Relaxed structures: Fm-3m SrTe(100) on Fd-3m Si(111)

3 cells of SrTe(100) on 5 of Si(111), with [001] along [1-21]; the film is strained by −0.4% and −4.2% in the plane and +0.8% along its normal. The learned potential PET-MAD placed the film on the substrate, for up to three pairs of terminations. DFT then relaxed up to 6 Å on each side of the interface, with the rest of the substrate held and the rest of the film rigid, and the same atoms of each slab alone.

The interface (5 H, 80 Si, 18 Sr and 18 Te atoms), relaxed in r2SCAN+rVV10:
121
Lattice="0 6.6516 0 -9.6007 -3.3258 0 0 0 57.6" pbc="T T F"
H -9.589 -3.32 6.717
H -7.669 0.006 6.717
H -3.829 0.006 6.717
H -5.749 3.332 6.717
H -1.909 3.332 6.717
Si -9.592 -3.322 8.211
Si -7.672 0.004 8.211
Si -3.832 0.004 8.211
Si -5.752 3.33 8.211
Si -1.911 3.33 8.211
Si -7.673 -2.215 8.967
Si -9.593 1.111 8.967
Si -5.753 1.111 8.967
Si -1.913 1.111 8.967
Si -3.833 4.437 8.967
Si -7.671 -2.214 11.316
Si -9.591 1.112 11.316
Si -5.751 1.112 11.316
Si -1.911 1.112 11.316
Si -3.831 4.438 11.316
Si -9.591 -1.106 12.095
Si -5.751 -1.106 12.095
Si -7.671 2.22 12.095
Si -3.831 2.22 12.095
Si -1.911 5.546 12.095
Si -5.76 -1.109 14.442
Si -7.681 2.217 14.442
Si -3.84 2.217 14.442
Si 0 2.217 14.442
Si -1.92 5.543 14.442
Si -7.681 0 15.226
Si -3.84 0 15.226
Si 0 0 15.226
Si -5.76 3.326 15.226
Si -1.92 3.326 15.226
Si -7.681 0 17.578
Si -3.84 0 17.578
Si 0 0 17.578
Si -5.76 3.326 17.578
Si -1.92 3.326 17.578
Si -7.681 -2.217 18.362
Si -5.76 1.109 18.362
Si -1.92 1.109 18.362
Si -3.84 4.434 18.362
Si 0 4.434 18.362
Si -7.681 -2.217 20.713
Si -5.76 1.109 20.713
Si -1.92 1.109 20.713
Si -3.84 4.434 20.713
Si 0 4.434 20.713
Si -5.76 -1.109 21.497
Si -7.681 2.217 21.497
Si -3.84 2.217 21.497
Si 0 2.217 21.497
Si -1.92 5.543 21.497
Si -5.76 -1.109 23.849
Si -7.681 2.217 23.849
Si -3.84 2.217 23.849
Si 0 2.217 23.849
Si -1.92 5.543 23.849
Si -7.681 0 24.633
Si -3.84 0 24.633
Si 0 0 24.633
Si -5.76 3.326 24.633
Si -1.92 3.326 24.633
Si -7.68 -0.011 26.987
Si -3.843 0.006 26.987
Si -5.766 3.337 27.002
Si -1.921 3.337 27.002
Si -0.006 6.64 26.987
Si -7.707 -2.224 27.789
Si -9.581 1.101 27.79
Si -5.771 1.112 27.75
Si -1.915 1.112 27.751
Si -3.843 4.45 27.786
Si -5.693 1.085 30.097
Si -1.997 1.084 30.097
Si -3.845 4.434 30.144
Si -7.648 -2.175 30.179
Si -0.043 4.476 30.179
Si -7.616 2.209 30.836
Si -0.074 2.209 30.837
Si -3.845 2.235 30.929
Si -5.728 -1.089 30.951
Si -1.962 5.562 30.954
Te -7.124 2.215 33.52
Te -0.579 2.215 33.521
Sr -6.963 -1.118 33.831
Sr -0.742 5.533 33.836
Sr -3.852 2.207 33.99
Te -3.853 -1.115 34.188
Te -7.082 -1.1 37.246
Te -0.63 5.551 37.248
Sr -3.856 -1.102 37.347
Sr -7.056 2.225 37.267
Te -3.856 2.224 37.325
Sr -0.655 2.225 37.266
Sr -7.056 -1.102 40.633
Te -3.856 -1.102 40.633
Te -7.056 2.224 40.633
Sr -3.856 2.224 40.633
Te -0.656 2.224 40.633
Sr -0.656 5.55 40.633
Te -7.056 -1.102 44
Sr -3.856 -1.102 44
Sr -7.056 2.224 44
Te -3.856 2.224 44
Sr -0.656 2.224 44
Te -0.656 5.55 44
Te -3.852 -1.096 47.322
Te -7.052 2.229 47.322
Te -0.652 2.229 47.322
Sr -7.053 -1.097 47.369
Sr -3.853 2.228 47.369
Sr -0.652 5.554 47.369
Sr -3.853 -1.097 50.596
Sr -7.053 2.228 50.596
Sr -0.652 2.228 50.596
Te -7.053 -1.095 50.736
Te -3.852 2.231 50.736
Te -0.652 5.556 50.736

The strained slab of Fm-3m SrTe(100) alone (18 Sr and 18 Te atoms), relaxed in r2SCAN+rVV10:
36
Lattice="0 6.6516 0 -9.6007 -3.3258 0 0 0 30.24" pbc="T T F"
Te -3.862 -1.102 6.701
Te -7.062 2.224 6.701
Te -0.661 2.224 6.701
Sr -7.062 -1.104 6.842
Sr -3.862 2.222 6.842
Sr -0.661 5.547 6.842
Te -7.062 -1.103 10.114
Sr -3.862 -1.106 10.067
Sr -7.062 2.22 10.067
Te -3.862 2.222 10.114
Sr -0.662 2.22 10.067
Te -0.662 5.548 10.114
Sr -7.064 -1.108 13.436
Te -3.864 -1.108 13.436
Te -7.064 2.218 13.436
Sr -3.864 2.218 13.436
Te -0.664 2.218 13.436
Sr -0.664 5.544 13.436
Te -7.064 -1.108 16.803
Sr -3.864 -1.108 16.803
Sr -7.064 2.218 16.803
Te -3.864 2.218 16.803
Sr -0.664 2.218 16.803
Te -0.664 5.544 16.803
Te -3.86 -1.103 20.125
Te -7.06 2.223 20.125
Te -0.66 2.223 20.125
Sr -7.061 -1.104 20.172
Sr -3.861 2.222 20.172
Sr -0.661 5.548 20.172
Sr -3.861 -1.104 23.399
Sr -7.061 2.222 23.399
Sr -0.66 2.222 23.399
Te -7.061 -1.101 23.539
Te -3.86 2.224 23.539
Te -0.66 5.55 23.539
